Relaxed crystal structures

Ba5Ir4VO18 (P1), relaxed in r2SCAN:
{"group": "P1", "cell": {"a": 7.496, "b": 8.156, "c": 7.473, "alpha": 102.47, "beta": 83.86, "gamma": 96.34}, "sites": [["V", "1a", 0.8902, 0.1828, 0.18], ["Ba", "1a", 0.0902, 0.5729, 0.75], ["Ba", "1a", 0.5943, 0.7303, 0.9407], ["Ba", "1a", 0.4291, 0.25, 0.1941], ["Ba", "1a", 0.2676, 0.0428, 0.6388], ["Ba", "1a", 0.7529, 0.7886, 0.4376], ["Ir", "1a", 0.1498, 0.8593, 0.1515], ["Ir", "1a", 0.8247, 0.1476, 0.8358], ["Ir", "1a", 0.317, 0.6624, 0.3369], ["Ir", "1a", 0.6885, 0.3311, 0.6182], ["O", "1a", 0.3918, 0.8992, 0.2803], ["O", "1a", 0.643, 0.0791, 0.6497], ["O", "1a", 0.0908, 0.7745, 0.3902], ["O", "1a", 0.9339, 0.2682, 0.647], ["O", "1a", 0.247, 0.6401, 0.0753], ["O", "1a", 0.6788, 0.3483, 0.8859], ["O", "1a", 0.5341, 0.5761, 0.2304], ["O", "1a", 0.4488, 0.3377, 0.5912], ["O", "1a", 0.3829, 0.7334, 0.5794], ["O", "1a", 0.7663, 0.315, 0.3437], ["O", "1a", 0.2021, 0.459, 0.3721], ["O", "1a", 0.7697, 0.5674, 0.6422], ["O", "1a", 0.922, 0.7734, 0.0719], ["O", "1a", 0.0159, 0.27, 1.0071], ["O", "1a", 0.0325, 0.0756, 0.2688], ["O", "1a", 0.9301, 0.9477, 0.7576], ["O", "1a", 0.2716, 0.9539, 0.9627], ["O", "1a", 0.7106, 0.0569, 0.0657]]}

Ba5BeIr4O18 (P1), relaxed in r2SCAN:
{"group": "P1", "cell": {"a": 7.351, "b": 8.021, "c": 7.451, "alpha": 100.24, "beta": 84.64, "gamma": 94.97}, "sites": [["Be", "1a", 0.8825, 0.1678, 0.2101], ["Ba", "1a", 0.1004, 0.568, 0.7477], ["Ba", "1a", 0.585, 0.7509, 0.9301], ["Ba", "1a", 0.4375, 0.2494, 0.1788], ["Ba", "1a", 0.2476, 0.054, 0.6226], ["Ba", "1a", 0.7456, 0.8238, 0.4293], ["Ir", "1a", 0.1404, 0.868, 0.152], ["Ir", "1a", 0.8283, 0.1468, 0.8629], ["Ir", "1a", 0.3203, 0.6628, 0.3369], ["Ir", "1a", 0.6885, 0.3281, 0.617], ["O", "1a", 0.3824, 0.9074, 0.2754], ["O", "1a", 0.6311, 0.0894, 0.6626], ["O", "1a", 0.0842, 0.7707, 0.3868], ["O", "1a", 0.9392, 0.2666, 0.6622], ["O", "1a", 0.2481, 0.6424, 0.0772], ["O", "1a", 0.6791, 0.342, 0.8922], ["O", "1a", 0.5453, 0.5863, 0.2332], ["O", "1a", 0.441, 0.3538, 0.6146], ["O", "1a", 0.3866, 0.7399, 0.5779], ["O", "1a", 0.7439, 0.2747, 0.3639], ["O", "1a", 0.2139, 0.459, 0.3813], ["O", "1a", 0.7635, 0.5607, 0.6397], ["O", "1a", 0.9239, 0.7778, 0.0571], ["O", "1a", -0.0126, 0.2513, 1.0331], ["O", "1a", 0.0396, 0.0707, 0.2814], ["O", "1a", 0.9042, 0.9429, 0.7563], ["O", "1a", 0.2566, 0.9488, 0.9486], ["O", "1a", 0.7219, 0.0577, 0.0814]]}

Ba5InIr4O18 (P1), relaxed in r2SCAN:
{"group": "P1", "cell": {"a": 7.343, "b": 8.131, "c": 7.394, "alpha": 99.96, "beta": 83.94, "gamma": 99}, "sites": [["In", "1a", 0.9388, 0.2453, 0.262], ["Ba", "1a", 0.0956, 0.5373, 0.7643], ["Ba", "1a", 0.5962, 0.7548, 0.933], ["Ba", "1a", 0.435, 0.25, 0.1097], ["Ba", "1a", 0.2543, 0.0401, 0.6216], ["Ba", "1a", 0.7443, 0.8267, 0.4361], ["Ir", "1a", 0.157, 0.8536, 0.1571], ["Ir", "1a", 0.8401, 0.1511, 0.8435], ["Ir", "1a", 0.3118, 0.641, 0.3377], ["Ir", "1a", 0.6659, 0.3433, 0.6436], ["O", "1a", 0.4013, 0.8768, 0.2786], ["O", "1a", 0.605, 0.1023, 0.704], ["O", "1a", 0.0836, 0.7502, 0.3891], ["O", "1a", 0.9155, 0.2559, 0.6017], ["O", "1a", 0.237, 0.6273, 0.0818], ["O", "1a", 0.7396, 0.3714, 0.9005], ["O", "1a", 0.5364, 0.5752, 0.235], ["O", "1a", 0.4234, 0.3775, 0.7158], ["O", "1a", 0.382, 0.7126, 0.5778], ["O", "1a", 0.6623, 0.286, 0.3857], ["O", "1a", 0.1832, 0.4253, 0.3652], ["O", "1a", 0.7611, 0.5689, 0.6364], ["O", "1a", 0.9252, 0.7875, 0.075], ["O", "1a", 0.0531, 0.2555, 0.978], ["O", "1a", 0.1111, 0.0661, 0.2937], ["O", "1a", 0.9063, 0.9422, 0.7461], ["O", "1a", 0.2784, 0.9281, 0.9473], ["O", "1a", 0.7383, 0.0855, 0.0748]]}

Ba5ZnIr4O18 (P1), relaxed in r2SCAN:
{"group": "P1", "cell": {"a": 7.433, "b": 8.025, "c": 7.447, "alpha": 100.1, "beta": 84.12, "gamma": 98.22}, "sites": [["Zn", "1a", 0.9822, 0.2675, 0.2564], ["Ba", "1a", 0.0911, 0.5514, 0.7643], ["Ba", "1a", 0.5926, 0.7221, 0.9247], ["Ba", "1a", 0.4499, 0.2448, 0.177], ["Ba", "1a", 0.2478, 0.0402, 0.6331], ["Ba", "1a", 0.7499, 0.8349, 0.4275], ["Ir", "1a", 0.1552, 0.8604, 0.1573], ["Ir", "1a", 0.8212, 0.1395, 0.8502], ["Ir", "1a", 0.3118, 0.6479, 0.3394], ["Ir", "1a", 0.685, 0.3291, 0.6192], ["O", "1a", 0.3954, 0.8862, 0.2817], ["O", "1a", 0.6215, 0.0865, 0.673], ["O", "1a", 0.0847, 0.7564, 0.3883], ["O", "1a", 0.9307, 0.2559, 0.6405], ["O", "1a", 0.2407, 0.6303, 0.0817], ["O", "1a", 0.6964, 0.3557, 0.8916], ["O", "1a", 0.5357, 0.5784, 0.2418], ["O", "1a", 0.4406, 0.3521, 0.6249], ["O", "1a", 0.3776, 0.7162, 0.5796], ["O", "1a", 0.7335, 0.2695, 0.3627], ["O", "1a", 0.1864, 0.4321, 0.3679], ["O", "1a", 0.7719, 0.56, 0.6265], ["O", "1a", 0.9295, 0.7851, 0.07], ["O", "1a", 0.0188, 0.247, 0.9873], ["O", "1a", 0.1027, 0.0723, 0.2924], ["O", "1a", 0.9078, 0.9346, 0.7479], ["O", "1a", 0.2746, 0.9366, 0.9512], ["O", "1a", 0.6887, 0.0448, 0.0376]]}

Ba5BiIr4O18 (P1), relaxed in r2SCAN:
{"group": "P1", "cell": {"a": 8.432, "b": 7.297, "c": 7.306, "alpha": 96.15, "beta": 80.94, "gamma": 99.43}, "sites": [["Bi", "1a", 1.0064, 0.3201, 0.2033], ["Ba", "1a", 0.0264, 0.6025, 0.7373], ["Ba", "1a", 0.5245, 0.7325, 0.8808], ["Ba", "1a", 0.4914, 0.25, 0.1236], ["Ba", "1a", 0.2492, 0.1065, 0.6078], ["Ba", "1a", 0.7455, 0.8849, 0.4032], ["Ir", "1a", 0.1556, 0.8431, 0.152], ["Ir", "1a", 0.8506, 0.1506, 0.8385], ["Ir", "1a", 0.3424, 0.664, 0.3466], ["Ir", "1a", 0.6521, 0.3243, 0.6562], ["O", "1a", 0.3834, 0.9054, 0.2224], ["O", "1a", 0.624, 0.0749, 0.7722], ["O", "1a", 0.1266, 0.7609, 0.4122], ["O", "1a", 0.8731, 0.2421, 0.5766], ["O", "1a", 0.2357, 0.5944, 0.1089], ["O", "1a", 0.7593, 0.3913, 0.89], ["O", "1a", 0.5431, 0.6113, 0.2238], ["O", "1a", 0.4512, 0.3704, 0.7882], ["O", "1a", 0.4152, 0.7761, 0.5623], ["O", "1a", 0.5686, 0.2072, 0.4481], ["O", "1a", 0.2577, 0.4303, 0.4273], ["O", "1a", 0.7228, 0.5647, 0.586], ["O", "1a", 0.949, 0.7408, 0.1115], ["O", "1a", 0.0619, 0.2801, 0.9045], ["O", "1a", 0.1169, 0.0897, 0.2554], ["O", "1a", 0.914, 0.9271, 0.7464], ["O", "1a", 0.2325, 0.9025, 0.9113], ["O", "1a", 0.8024, 0.1174, 0.1068]]}

Ba5LaIr4O18 (P1), relaxed in r2SCAN:
{"group": "P1", "cell": {"a": 7.558, "b": 7.309, "c": 7.375, "alpha": 95.3, "beta": 84.06, "gamma": 96.03}, "sites": [["La", "1a", 0.9422, 0.3747, 0.2394], ["Ba", "1a", 0.0782, 0.5868, 0.7487], ["Ba", "1a", 0.5836, 0.7515, 0.909], ["Ba", "1a", 0.4286, 0.2455, 0.0831], ["Ba", "1a", 0.2469, 0.0907, 0.5918], ["Ba", "1a", 0.7455, 0.9036, 0.4111], ["Ir", "1a", 0.143, 0.8453, 0.1521], ["Ir", "1a", 0.8472, 0.157, 0.8439], ["Ir", "1a", 0.3439, 0.6459, 0.3478], ["Ir", "1a", 0.6522, 0.3491, 0.6382], ["O", "1a", 0.3899, 0.8987, 0.2474], ["O", "1a", 0.6001, 0.0975, 0.7451], ["O", "1a", 0.0989, 0.7414, 0.4011], ["O", "1a", 0.8989, 0.2541, 0.5825], ["O", "1a", 0.2402, 0.5944, 0.1017], ["O", "1a", 0.7484, 0.4063, 0.8874], ["O", "1a", 0.5648, 0.5844, 0.2415], ["O", "1a", 0.4301, 0.4131, 0.742], ["O", "1a", 0.4094, 0.7456, 0.5736], ["O", "1a", 0.5922, 0.2484, 0.4105], ["O", "1a", 0.2372, 0.4123, 0.4042], ["O", "1a", 0.7531, 0.5762, 0.5656], ["O", "1a", 0.9218, 0.7312, 0.0946], ["O", "1a", 0.0663, 0.2744, 0.9373], ["O", "1a", 0.0796, 0.0749, 0.2554], ["O", "1a", 0.9141, 0.9291, 0.7538], ["O", "1a", 0.2409, 0.9142, 0.9246], ["O", "1a", 0.7602, 0.1122, 0.0924]]}

Ba5BiIr4O18 (P1), relaxed in r2SCANh:
{"group": "P1", "cell": {"a": 7.291, "b": 8.501, "c": 7.277, "alpha": 99.5, "beta": 83.83, "gamma": 99.23}, "sites": [["Bi", "1a", 0.8785, 0.3213, 0.3554], ["Ba", "1a", 0.082, 0.5845, 0.7874], ["Ba", "1a", 0.5572, 0.8097, 0.942], ["Ba", "1a", 0.4139, 0.3061, 0.0703], ["Ba", "1a", 0.2867, 0.079, 0.5639], ["Ba", "1a", 0.806, 0.8319, 0.4205], ["Ir", "1a", 0.0255, 0.9853, 0.0054], ["Ir", "1a", 0.8307, 0.172, 0.8299], ["Ir", "1a", 0.3373, 0.6764, 0.3502], ["Ir", "1a", 0.5166, 0.4777, 0.5225], ["O", "1a", 0.4705, 0.8748, 0.3064], ["O", "1a", 0.5891, 0.0988, 0.7754], ["O", "1a", 0.1306, 0.7591, 0.4677], ["O", "1a", 0.9307, 0.2085, 0.5813], ["O", "1a", 0.2668, 0.6082, 0.1102], ["O", "1a", 0.7944, 0.3764, 0.9321], ["O", "1a", 0.5696, 0.569, 0.2821], ["O", "1a", 0.4239, 0.414, 0.7441], ["O", "1a", 0.4532, 0.7023, 0.5992], ["O", "1a", 0.5808, 0.2679, 0.3916], ["O", "1a", 0.2556, 0.4576, 0.4311], ["O", "1a", 0.786, 0.5233, 0.5552], ["O", "1a", 0.9014, 0.7873, 0.0575], ["O", "1a", 0.0921, 0.1989, 0.9082], ["O", "1a", 0.1112, 0.067, 0.2364], ["O", "1a", 0.8979, 0.9464, 0.7655], ["O", "1a", 0.2376, 0.9114, 0.8896], ["O", "1a", 0.7896, 0.0924, 0.0779]]}

Ba5BiIr4O18 (P1), relaxed in PBEsol:
{"group": "P1", "cell": {"a": 7.207, "b": 8.923, "c": 7.104, "alpha": 100.78, "beta": 82.51, "gamma": 100.84}, "sites": [["Bi", "1a", 0.8792, 0.3086, 0.3372], ["Ba", "1a", 0.0711, 0.5759, 0.7842], ["Ba", "1a", 0.5391, 0.8418, 0.9465], ["Ba", "1a", 0.4236, 0.326, 0.0523], ["Ba", "1a", 0.2902, 0.0752, 0.5571], ["Ba", "1a", 0.8183, 0.8078, 0.4037], ["Ir", "1a", 0.0162, 0.9758, -0.005], ["Ir", "1a", 0.8399, 0.1796, 0.8408], ["Ir", "1a", 0.3426, 0.6775, 0.3509], ["Ir", "1a", 0.5108, 0.4715, 0.5068], ["O", "1a", 0.4855, 0.8738, 0.3216], ["O", "1a", 0.5879, 0.1234, 0.7847], ["O", "1a", 0.1351, 0.76, 0.4788], ["O", "1a", 0.948, 0.246, 0.6046], ["O", "1a", 0.2723, 0.6252, 0.1001], ["O", "1a", 0.817, 0.3748, 0.9836], ["O", "1a", 0.5699, 0.5717, 0.2732], ["O", "1a", 0.4008, 0.3942, 0.7228], ["O", "1a", 0.4552, 0.6861, 0.602], ["O", "1a", 0.57, 0.2699, 0.3689], ["O", "1a", 0.2492, 0.464, 0.414], ["O", "1a", 0.7808, 0.5125, 0.5363], ["O", "1a", 0.8767, 0.7809, 0.0297], ["O", "1a", 0.099, 0.1852, 0.9201], ["O", "1a", 0.0961, 0.0358, 0.241], ["O", "1a", 0.8916, 0.9628, 0.7518], ["O", "1a", 0.2254, 0.8985, 0.8647], ["O", "1a", 0.7893, 0.086, 0.0839]]}

Ba5MgIr4O18 (P1), relaxed in r2SCAN:
{"group": "P1", "cell": {"a": 7.337, "b": 7.992, "c": 7.35, "alpha": 98.91, "beta": 84.72, "gamma": 97.72}, "sites": [["Mg", "1a", 0.9646, 0.2729, 0.2662], ["Ba", "1a", 0.0909, 0.5551, 0.76], ["Ba", "1a", 0.5894, 0.7417, 0.9161], ["Ba", "1a", 0.4364, 0.2538, 0.1239], ["Ba", "1a", 0.25, 0.0504, 0.6147], ["Ba", "1a", 0.7478, 0.856, 0.4214], ["Ir", "1a", 0.1525, 0.8625, 0.1498], ["Ir", "1a", 0.8353, 0.1525, 0.8506], ["Ir", "1a", 0.3162, 0.6503, 0.3373], ["Ir", "1a", 0.6732, 0.3445, 0.6271], ["O", "1a", 0.3969, 0.8905, 0.2745], ["O", "1a", 0.6141, 0.102, 0.6931], ["O", "1a", 0.0837, 0.7583, 0.3846], ["O", "1a", 0.9265, 0.2607, 0.6214], ["O", "1a", 0.2421, 0.6336, 0.0772], ["O", "1a", 0.7224, 0.3752, 0.896], ["O", "1a", 0.5421, 0.5841, 0.239], ["O", "1a", 0.4284, 0.3779, 0.68], ["O", "1a", 0.3845, 0.723, 0.5781], ["O", "1a", 0.6958, 0.279, 0.37], ["O", "1a", 0.1893, 0.4339, 0.3641], ["O", "1a", 0.7647, 0.5717, 0.6183], ["O", "1a", 0.9258, 0.7859, 0.0612], ["O", "1a", 0.0387, 0.2575, 0.9823], ["O", "1a", 0.092, 0.0727, 0.2796], ["O", "1a", 0.9123, 0.9444, 0.7446], ["O", "1a", 0.2729, 0.939, 0.9398], ["O", "1a", 0.7119, 0.0643, 0.0515]]}

Ba5SnIr4O18 (P1), relaxed in r2SCAN:
{"group": "P1", "cell": {"a": 7.271, "b": 8.496, "c": 7.48, "alpha": 103.46, "beta": 83.74, "gamma": 96.85}, "sites": [["Sn", "1a", 0.8466, 0.2404, 0.3595], ["Ba", "1a", 0.0853, 0.5861, 0.7902], ["Ba", "1a", 0.5564, 0.8064, 0.9563], ["Ba", "1a", 0.4006, 0.2932, 0.0641], ["Ba", "1a", 0.2853, 0.0797, 0.5596], ["Ba", "1a", 0.8157, 0.7898, 0.4245], ["Ir", "1a", 0.0139, 0.9985, 0.0024], ["Ir", "1a", 0.8179, 0.1588, 0.8211], ["Ir", "1a", 0.3502, 0.6686, 0.3647], ["Ir", "1a", 0.5284, 0.4585, 0.5177], ["O", "1a", 0.4826, 0.8611, 0.3205], ["O", "1a", 0.5723, 0.0799, 0.7792], ["O", "1a", 0.1485, 0.767, 0.4973], ["O", "1a", 0.8984, 0.1368, 0.562], ["O", "1a", 0.2667, 0.6016, 0.1297], ["O", "1a", 0.7979, 0.3766, 0.887], ["O", "1a", 0.5729, 0.5396, 0.2831], ["O", "1a", 0.4388, 0.4145, 0.742], ["O", "1a", 0.4776, 0.6946, 0.6033], ["O", "1a", 0.5619, 0.2352, 0.3853], ["O", "1a", 0.2686, 0.4576, 0.4461], ["O", "1a", 0.8104, 0.4711, 0.5103], ["O", "1a", 0.9012, 0.8127, 0.086], ["O", "1a", 0.0859, 0.1948, 0.8892], ["O", "1a", 0.0856, 0.13, 0.2471], ["O", "1a", 0.8812, 0.9165, 0.779], ["O", "1a", 0.2377, 0.9182, 0.9218], ["O", "1a", 0.7777, 0.1201, 0.0866]]}

Ba5CaIr4O18 (P1), relaxed in r2SCAN:
{"group": "P1", "cell": {"a": 7.443, "b": 7.558, "c": 7.31, "alpha": 96.08, "beta": 84.97, "gamma": 96.39}, "sites": [["Ca", "1a", 0.9429, 0.3286, 0.2665], ["Ba", "1a", 0.084, 0.5794, 0.7541], ["Ba", "1a", 0.5846, 0.7496, 0.9137], ["Ba", "1a", 0.4275, 0.2504, 0.0917], ["Ba", "1a", 0.2538, 0.0782, 0.5924], ["Ba", "1a", 0.7498, 0.8881, 0.417], ["Ir", "1a", 0.1466, 0.8526, 0.1488], ["Ir", "1a", 0.852, 0.1554, 0.8521], ["Ir", "1a", 0.3376, 0.6484, 0.3459], ["Ir", "1a", 0.6561, 0.35, 0.6446], ["O", "1a", 0.3955, 0.8968, 0.2557], ["O", "1a", 0.6075, 0.1016, 0.7414], ["O", "1a", 0.0955, 0.75, 0.3965], ["O", "1a", 0.9062, 0.2554, 0.5988], ["O", "1a", 0.241, 0.611, 0.0917], ["O", "1a", 0.7508, 0.3962, 0.8994], ["O", "1a", 0.5607, 0.5864, 0.2435], ["O", "1a", 0.4287, 0.405, 0.743], ["O", "1a", 0.4064, 0.7398, 0.5782], ["O", "1a", 0.6073, 0.2533, 0.4086], ["O", "1a", 0.2295, 0.4219, 0.3971], ["O", "1a", 0.7541, 0.5752, 0.5887], ["O", "1a", 0.9212, 0.7647, 0.0756], ["O", "1a", 0.0722, 0.2589, 0.9356], ["O", "1a", 0.086, 0.0747, 0.2612], ["O", "1a", 0.917, 0.9344, 0.7492], ["O", "1a", 0.2529, 0.9229, 0.9252], ["O", "1a", 0.754, 0.0911, 0.0809]]}

NaBa5Ir4O18 (P1), relaxed in r2SCAN:
{"group": "P1", "cell": {"a": 7.573, "b": 7.435, "c": 7.315, "alpha": 94.86, "beta": 85, "gamma": 96.49}, "sites": [["Na", "1a", 0.9858, 0.3615, 0.2457], ["Ba", "1a", 0.0815, 0.5838, 0.7518], ["Ba", "1a", 0.5783, 0.7523, 0.9152], ["Ba", "1a", 0.4261, 0.2511, 0.0909], ["Ba", "1a", 0.247, 0.0805, 0.5908], ["Ba", "1a", 0.7556, 0.9075, 0.4041], ["Ir", "1a", 0.1498, 0.8479, 0.1498], ["Ir", "1a", 0.8507, 0.1528, 0.85], ["Ir", "1a", 0.347, 0.6488, 0.352], ["Ir", "1a", 0.6523, 0.3526, 0.6399], ["O", "1a", 0.397, 0.8987, 0.2502], ["O", "1a", 0.606, 0.1062, 0.7486], ["O", "1a", 0.1063, 0.7475, 0.4025], ["O", "1a", 0.8934, 0.2557, 0.5952], ["O", "1a", 0.2464, 0.602, 0.1007], ["O", "1a", 0.7485, 0.3949, 0.8888], ["O", "1a", 0.5664, 0.5897, 0.2473], ["O", "1a", 0.4311, 0.4124, 0.7459], ["O", "1a", 0.4152, 0.7483, 0.5794], ["O", "1a", 0.5772, 0.2416, 0.4285], ["O", "1a", 0.2528, 0.4211, 0.4175], ["O", "1a", 0.7422, 0.579, 0.5907], ["O", "1a", 0.928, 0.7549, 0.0812], ["O", "1a", 0.0732, 0.253, 0.9127], ["O", "1a", 0.0917, 0.072, 0.2539], ["O", "1a", 0.9092, 0.9287, 0.7472], ["O", "1a", 0.2511, 0.917, 0.9221], ["O", "1a", 0.7521, 0.0853, 0.0769]]}

Ba5SrIr4O18 (C2), relaxed in r2SCAN:
{"group": "C2", "cell": {"a": 10.96, "b": 9.972, "c": 7.406, "beta": 97.11}, "sites": [["Ba", "2a", 0, 0, 0], ["Ba", "4c", 0.1683, 0.504, 0.3355], ["Ba", "4c", 0.1686, 0.6676, 0.8359], ["Sr", "2b", 0, 0.1689, 0.5], ["Ir", "4c", 0.0987, 0.3336, 0.8959], ["Ir", "4c", 0.1008, 0.8382, 0.4002], ["O", "2a", 0, 0.4832, 0], ["O", "2b", 0, 0.6886, 0.5], ["O", "4c", 0.0736, 0.9132, 0.6486], ["O", "4c", 0.076, 0.2594, 0.1477], ["O", "4c", 0.0785, 0.414, 0.6688], ["O", "4c", 0.0829, 0.7548, 0.1747], ["O", "4c", 0.1586, 0.1701, 0.8262], ["O", "4c", 0.1606, 0.0043, 0.3396], ["O", "4c", 0.2439, 0.4148, 0.9954], ["O", "4c", 0.2459, 0.7576, 0.5011]]}
